Relaxed structures: Pm-3m NbIr3(110) on Pm-3n V3Si(110)

3 cells of NbIr3(110) on 2 of V3Si(110), with [1-11] along [1-10]; the film is strained by −1.8% and −1.8% in the plane and +1.2% along its normal. The learned potential PET-MAD placed the film on the substrate, for up to three pairs of terminations. DFT then relaxed up to 6 Å on each side of the interface, with the rest of the substrate held and the rest of the film rigid, and the same atoms of each slab alone.

The interface (45 Ir, 15 Nb, 16 Si and 48 V atoms), relaxed in r2SCAN+rVV10:
124
Lattice="0 6.6093 0 -9.3469 0 0 0 0 40.32" pbc="T T F"
Si -7.007 3.369 7.309
Si -2.334 3.369 7.309
Si -9.345 6.536 7.306
Si -4.672 6.536 7.306
V -9.345 4.045 7.856
V -4.671 4.045 7.856
V -7.009 5.863 7.86
V -2.336 5.863 7.86
V -8.179 1.649 8.765
V -5.84 1.648 8.765
V -3.505 1.649 8.765
V -1.167 1.648 8.765
V -7.011 4.215 9.607
V -2.338 4.215 9.607
V -4.674 5.692 9.605
V -0.001 5.692 9.605
Si -7.012 0.012 10.382
Si -2.339 0.012 10.382
Si -4.675 3.287 10.381
Si -0.001 3.287 10.381
V -4.674 0.827 11.202
V -0.001 0.827 11.202
V -7.01 2.474 11.203
V -2.336 2.474 11.203
V -8.178 4.955 12.034
V -5.84 4.957 12.034
V -3.504 4.955 12.034
V -1.166 4.957 12.034
V -7.01 0.826 12.849
V -2.337 0.826 12.849
V -4.673 2.478 12.849
V 0 2.478 12.849
Si -4.673 0 13.675
Si 0 0 13.675
Si -7.01 3.305 13.675
Si -2.337 3.305 13.675
V -9.336 4.12 14.493
V -4.676 4.114 14.487
V -7.005 5.772 14.491
V -2.329 5.779 14.478
V -8.167 1.644 15.333
V -5.867 1.635 15.308
V -3.496 1.651 15.308
V -1.16 1.658 15.31
V -4.669 5.776 16.146
V -7.022 4.109 16.176
V -2.325 4.119 16.156
V -9.336 5.772 16.156
Si -2.341 0.003 16.892
Si -4.672 3.263 16.904
Si -7.031 6.598 16.945
Si -0.009 3.275 16.951
V -4.683 0.836 17.808
V -2.375 2.407 17.781
V 0.001 0.873 17.887
V -7.076 2.368 17.855
V -5.726 5.009 18.385
V -1.041 5.081 18.404
V -8.068 4.782 18.733
V -3.377 4.783 18.718
V -5.061 2.687 19.349
V -2.37 0.593 19.368
V -6.9 0.492 19.489
V -0.487 2.79 19.464
Ir -9.267 0.445 20.488
Ir -4.562 0.355 20.559
Ir -7.619 2.617 20.603
Ir -2.959 2.682 20.617
Ir -6.114 4.834 20.747
Ir -1.506 4.835 20.746
Nb -8.446 4.838 21.973
Ir -6.921 0.423 22.077
Nb -2.215 0.425 22.146
Nb -5.325 2.609 22.128
Ir -0.624 2.611 22.055
Ir -3.784 4.84 22.086
Ir -9.216 0.426 23.474
Ir -4.561 0.418 23.465
Ir -7.678 2.626 23.47
Ir -2.98 2.625 23.468
Ir -6.127 4.843 23.511
Ir -1.432 4.822 23.5
Ir -5.33 2.625 24.848
Ir -8.451 4.828 24.849
Nb -3.775 4.827 24.807
Nb -6.894 0.428 24.866
Ir -2.216 0.423 24.853
Nb -0.655 2.624 24.859
Ir -9.228 0.424 26.246
Ir -4.554 0.423 26.247
Ir -7.67 2.627 26.247
Ir -2.996 2.627 26.246
Ir -6.112 4.83 26.246
Ir -1.438 4.83 26.247
Ir -6.893 0.423 27.637
Nb -2.217 0.423 27.637
Nb -5.333 2.626 27.637
Ir -0.661 2.626 27.637
Nb -8.448 4.829 27.637
Ir -3.777 4.829 27.637
Ir -9.23 0.418 29.024
Ir -4.552 0.426 29.024
Ir -7.667 2.629 29.024
Ir -2.999 2.621 29.024
Ir -6.114 4.824 29.024
Ir -1.436 4.832 29.024
Nb -6.889 0.421 30.41
Ir -2.219 0.421 30.444
Ir -5.335 2.625 30.444
Nb -0.658 2.624 30.41
Ir -8.45 4.828 30.444
Nb -3.774 4.827 30.41
Ir -9.231 0.414 31.864
Ir -4.549 0.428 31.864
Ir -7.664 2.631 31.864
Ir -2.999 2.617 31.864
Ir -6.115 4.82 31.864
Ir -1.433 4.834 31.864
Ir -6.89 0.42 33.052
Nb -2.213 0.422 33.083
Nb -5.328 2.625 33.083
Ir -0.659 2.623 33.052
Nb -8.444 4.829 33.083
Ir -3.775 4.826 33.052

The strained slab of Pm-3m NbIr3(110) alone (45 Ir and 15 Nb atoms), relaxed in r2SCAN+rVV10:
60
Lattice="0 6.6093 0 -9.3469 0 0 0 0 25.6" pbc="T T F"
Ir -9.241 0.377 6.663
Ir -4.538 0.399 6.663
Ir -7.654 2.602 6.663
Ir -3.01 2.58 6.663
Ir -6.126 4.783 6.663
Ir -1.423 4.806 6.664
Nb -2.216 0.388 7.866
Nb -5.332 2.591 7.866
Nb -8.448 4.794 7.866
Ir -6.89 0.388 7.954
Ir -0.659 2.591 7.954
Ir -3.775 4.794 7.954
Ir -9.223 0.386 9.353
Ir -4.557 0.39 9.353
Ir -7.672 2.593 9.353
Ir -2.992 2.589 9.353
Ir -6.108 4.793 9.353
Ir -1.441 4.796 9.353
Nb -6.89 0.388 10.687
Ir -2.217 0.388 10.725
Ir -5.332 2.591 10.725
Nb -0.659 2.591 10.687
Ir -8.448 4.794 10.725
Nb -3.774 4.794 10.687
Ir -9.227 0.388 12.091
Ir -4.553 0.388 12.093
Ir -7.669 2.591 12.093
Ir -2.996 2.591 12.091
Ir -6.111 4.795 12.091
Ir -1.438 4.794 12.093
Ir -6.892 0.388 13.483
Nb -2.216 0.388 13.482
Nb -5.332 2.591 13.482
Ir -0.661 2.591 13.483
Nb -8.448 4.794 13.482
Ir -3.776 4.794 13.483
Ir -9.229 0.383 14.869
Ir -4.551 0.391 14.87
Ir -7.667 2.594 14.87
Ir -2.998 2.586 14.869
Ir -6.114 4.789 14.869
Ir -1.435 4.797 14.87
Nb -6.889 0.386 16.255
Ir -2.219 0.386 16.29
Ir -5.334 2.589 16.29
Nb -0.657 2.589 16.255
Ir -8.45 4.793 16.29
Nb -3.773 4.792 16.255
Ir -9.23 0.379 17.709
Ir -4.548 0.392 17.709
Ir -7.664 2.595 17.709
Ir -2.999 2.582 17.709
Ir -6.114 4.785 17.709
Ir -1.432 4.799 17.709
Ir -6.889 0.385 18.897
Nb -2.212 0.387 18.928
Nb -5.328 2.59 18.928
Ir -0.658 2.588 18.897
Nb -8.443 4.793 18.928
Ir -3.774 4.791 18.897

The interface (45 Ir, 15 Nb, 16 Si and 48 V atoms), relaxed in r2SCAN+rVV10:
124
Lattice="0 6.6093 0 -9.3469 0 0 0 0 40.32" pbc="T T F"
Si -7.007 3.369 7.283
Si -2.334 3.369 7.283
Si -9.345 6.536 7.28
Si -4.672 6.536 7.28
V -9.345 4.045 7.829
V -4.671 4.045 7.829
V -7.009 5.863 7.834
V -2.336 5.863 7.834
V -8.179 1.649 8.739
V -5.84 1.648 8.739
V -3.505 1.649 8.739
V -1.167 1.648 8.739
V -7.011 4.215 9.581
V -2.338 4.215 9.581
V -4.674 5.692 9.578
V -0.001 5.692 9.578
Si -7.012 0.012 10.356
Si -2.339 0.012 10.356
Si -4.675 3.287 10.355
Si -0.001 3.287 10.355
V -4.674 0.827 11.176
V -0.001 0.827 11.176
V -7.01 2.474 11.177
V -2.336 2.474 11.177
V -8.178 4.955 12.007
V -5.84 4.957 12.008
V -3.504 4.955 12.007
V -1.166 4.957 12.008
V -7.01 0.826 12.823
V -2.337 0.826 12.823
V -4.673 2.478 12.823
V 0 2.478 12.823
Si -4.673 0 13.649
Si 0 0 13.649
Si -7.01 3.305 13.649
Si -2.337 3.305 13.649
V -4.671 4.131 14.458
V -0.008 4.127 14.478
V -7 5.783 14.468
V -2.326 5.768 14.458
V -3.499 1.65 15.298
V -8.179 1.653 15.299
V -5.847 1.653 15.275
V -1.174 1.65 15.268
V -7.026 4.12 16.138
V -2.353 4.109 16.122
V -9.342 5.778 16.123
V -4.681 5.789 16.134
Si -7.038 0.032 16.895
Si -4.675 3.287 16.887
Si -0.01 3.27 16.913
Si -2.349 6.605 16.879
V -0.029 0.835 17.84
V -4.633 0.884 17.816
V -7.03 2.427 17.827
V -2.363 2.399 17.816
V -5.782 5.032 18.357
V -1.136 4.986 18.376
V -3.505 4.845 18.745
V -8.136 4.87 18.745
V -5.081 2.703 19.337
V -2.239 0.481 19.366
V -6.825 0.562 19.391
V -0.295 2.705 19.389
Ir -4.499 0.315 20.437
Ir -7.524 2.629 20.625
Nb -9.141 0.33 20.743
Ir -1.318 4.804 20.724
Nb -2.841 2.653 20.768
Nb -6.007 4.798 20.891
Ir -6.799 0.41 22.105
Ir -2.116 0.42 22.096
Ir -5.172 2.571 22.097
Ir -0.527 2.578 22.105
Ir -8.354 4.8 22.14
Ir -3.635 4.811 22.102
Ir -9.113 0.404 23.523
Nb -4.434 0.393 23.487
Nb -7.544 2.603 23.489
Ir -2.869 2.598 23.525
Ir -5.985 4.802 23.537
Nb -1.319 4.807 23.543
Ir -6.77 0.402 24.919
Ir -2.098 0.401 24.916
Ir -5.208 2.592 24.915
Ir -0.533 2.601 24.918
Ir -8.329 4.8 24.909
Ir -3.652 4.808 24.908
Nb -9.103 0.4 26.301
Ir -4.431 0.4 26.301
Ir -7.547 2.603 26.301
Nb -2.872 2.603 26.301
Nb -5.987 4.806 26.301
Ir -1.316 4.807 26.301
Ir -6.766 0.401 27.693
Ir -2.093 0.401 27.691
Ir -5.208 2.604 27.691
Ir -0.535 2.604 27.693
Ir -8.324 4.807 27.691
Ir -3.651 4.807 27.693
Ir -9.104 0.4 29.062
Nb -4.429 0.401 29.094
Nb -7.545 2.604 29.094
Ir -2.873 2.603 29.062
Ir -5.989 4.806 29.062
Nb -1.314 4.807 29.094
Ir -6.767 0.395 30.446
Ir -2.089 0.403 30.445
Ir -5.204 2.606 30.445
Ir -0.536 2.598 30.446
Ir -8.32 4.809 30.445
Ir -3.652 4.801 30.446
Ir -4.426 0.401 31.802
Ir -7.541 2.604 31.802
Ir -1.31 4.807 31.802
Nb -9.101 0.4 31.93
Nb -2.869 2.603 31.93
Nb -5.985 4.807 31.93
Ir -6.766 0.394 33.11
Ir -2.084 0.403 33.11
Ir -5.2 2.606 33.11
Ir -0.535 2.597 33.11
Ir -8.315 4.809 33.11
Ir -3.65 4.8 33.11

The strained slab of Pm-3m NbIr3(110) alone (45 Ir and 15 Nb atoms), relaxed in r2SCAN+rVV10:
60
Lattice="0 6.6093 0 -9.3469 0 0 0 0 25.6" pbc="T T F"
Nb -9.12 0.378 6.688
Ir -4.447 0.378 6.658
Ir -7.563 2.581 6.658
Nb -2.889 2.581 6.688
Nb -6.005 4.784 6.688
Ir -1.331 4.784 6.658
Ir -6.784 0.38 7.843
Ir -2.11 0.377 7.843
Ir -5.225 2.58 7.843
Ir -0.553 2.583 7.843
Ir -8.341 4.783 7.843
Ir -3.669 4.786 7.843
Ir -9.12 0.378 9.289
Ir -2.889 2.581 9.289
Ir -6.005 4.784 9.289
Nb -4.447 0.378 9.353
Nb -7.562 2.581 9.353
Nb -1.331 4.784 9.353
Ir -6.785 0.376 10.721
Ir -2.109 0.381 10.721
Ir -5.224 2.584 10.721
Ir -0.554 2.579 10.721
Ir -8.34 4.787 10.721
Ir -3.67 4.782 10.721
Nb -9.119 0.378 12.119
Ir -4.448 0.378 12.12
Ir -7.563 2.581 12.12
Nb -2.888 2.581 12.119
Nb -6.004 4.784 12.119
Ir -1.332 4.785 12.12
Ir -6.783 0.379 13.511
Ir -2.109 0.379 13.51
Ir -5.225 2.582 13.51
Ir -0.551 2.582 13.511
Ir -8.341 4.785 13.51
Ir -3.667 4.785 13.511
Ir -9.121 0.378 14.881
Nb -4.446 0.379 14.912
Nb -7.561 2.582 14.912
Ir -2.889 2.581 14.881
Ir -6.005 4.784 14.881
Nb -1.33 4.785 14.912
Ir -6.784 0.373 16.265
Ir -2.105 0.381 16.263
Ir -5.221 2.584 16.263
Ir -0.552 2.576 16.265
Ir -8.336 4.787 16.263
Ir -3.668 4.779 16.265
Ir -4.442 0.379 17.621
Ir -7.558 2.582 17.621
Ir -1.326 4.785 17.621
Nb -9.117 0.378 17.748
Nb -2.886 2.581 17.748
Nb -6.002 4.785 17.748
Ir -6.782 0.372 18.928
Ir -2.101 0.381 18.929
Ir -5.216 2.584 18.929
Ir -0.551 2.575 18.928
Ir -8.332 4.787 18.929
Ir -3.667 4.778 18.928

The interface (45 Ir, 15 Nb, 16 Si and 48 V atoms), relaxed in r2SCAN+rVV10:
124
Lattice="0 6.6093 0 -9.3469 0 0 0 0 40.32" pbc="T T F"
V -4.675 3.989 7.295
V -0.001 3.989 7.295
V -7.006 5.926 7.298
V -2.333 5.926 7.298
V -8.178 1.647 8.128
V -3.504 1.647 8.128
V -5.85 1.652 8.126
V -1.177 1.652 8.126
V -7.012 4.212 8.722
V -2.338 4.212 8.722
V -9.346 5.699 8.718
V -4.672 5.699 8.718
Si -4.675 3.307 9.699
Si -0.002 3.307 9.699
Si -7.01 6.604 9.702
Si -2.337 6.604 9.702
V -4.673 0.809 10.44
V 0 0.809 10.44
V -7.011 2.494 10.442
V -2.337 2.494 10.442
V -8.178 4.955 11.303
V -5.839 4.956 11.304
V -3.504 4.955 11.303
V -1.166 4.956 11.304
V -7.01 0.831 12.129
V -2.336 0.831 12.129
V -9.345 2.472 12.126
V -4.672 2.472 12.126
Si -4.673 0 12.921
Si 0 0 12.921
Si -7.01 3.305 12.921
Si -2.337 3.305 12.921
V -4.673 4.131 13.747
V 0 4.131 13.747
V -7.01 5.783 13.747
V -2.337 5.783 13.747
V -8.178 1.653 14.558
V -5.838 1.656 14.558
V -3.505 1.653 14.558
V -1.17 1.65 14.558
V -6.999 4.13 15.425
V -2.337 4.143 15.419
V -4.671 5.775 15.42
V -0.008 5.787 15.424
Si -9.341 3.328 16.181
Si -4.664 3.313 16.211
Si -7.014 6.589 16.181
Si -2.344 6.604 16.211
V -0.006 0.841 17.038
V -7.002 2.468 17.039
V -4.699 0.817 17.057
V -2.31 2.492 17.055
V -1.175 4.949 17.89
V -8.177 4.96 17.907
V -5.832 4.97 17.89
V -3.504 4.96 17.92
V -7.023 0.807 18.577
V -2.404 0.839 18.641
V -9.331 2.505 18.577
V -4.602 2.472 18.642
Si -6.97 3.352 19.417
Si -0.037 6.57 19.415
Si -2.306 3.335 19.505
Si -4.7 6.584 19.507
Ir -9.052 3.932 20.56
Ir -4.405 3.987 20.558
Ir -2.596 5.931 20.554
Ir -7.302 5.988 20.56
Ir -1.111 1.639 20.753
Ir -5.895 1.673 20.753
Nb -3.503 1.656 21.896
Ir -8.176 1.655 22.123
Ir -1.959 3.835 22.094
Nb -6.657 3.86 22.133
Ir -5.046 6.085 22.092
Nb -0.348 6.061 22.133
Ir -8.974 3.85 23.449
Ir -4.285 3.854 23.408
Ir -7.378 6.069 23.448
Ir -2.72 6.066 23.408
Ir -1.18 1.647 23.473
Ir -5.824 1.664 23.473
Nb -8.176 1.655 24.802
Ir -3.502 1.655 24.826
Ir -6.618 3.859 24.838
Nb -1.958 3.862 24.821
Nb -5.046 6.058 24.821
Ir -0.386 6.061 24.838
Ir -5.838 1.656 26.225
Ir -1.165 1.656 26.224
Ir -8.954 3.859 26.225
Ir -4.281 3.859 26.224
Ir -7.397 6.062 26.224
Ir -2.723 6.062 26.225
Ir -8.177 1.655 27.615
Nb -3.502 1.655 27.615
Nb -6.617 3.858 27.615
Ir -1.946 3.858 27.615
Ir -5.061 6.061 27.615
Nb -0.386 6.061 27.615
Ir -5.836 1.658 29.002
Ir -1.168 1.65 29.002
Ir -8.952 3.861 29.002
Ir -4.283 3.853 29.002
Ir -7.399 6.056 29.002
Ir -2.721 6.064 29.002
Nb -8.174 1.653 30.388
Ir -3.504 1.654 30.422
Ir -6.62 3.857 30.422
Nb -1.943 3.856 30.388
Nb -5.058 6.06 30.388
Ir -0.388 6.06 30.422
Ir -1.169 1.646 31.842
Ir -5.833 1.66 31.842
Ir -4.284 3.849 31.842
Ir -8.949 3.863 31.842
Ir -7.4 6.052 31.842
Ir -2.718 6.066 31.842
Ir -8.175 1.652 33.03
Ir -1.943 3.855 33.03
Ir -5.059 6.058 33.03
Nb -3.497 1.655 33.061
Nb -6.613 3.858 33.061
Nb -0.382 6.061 33.061
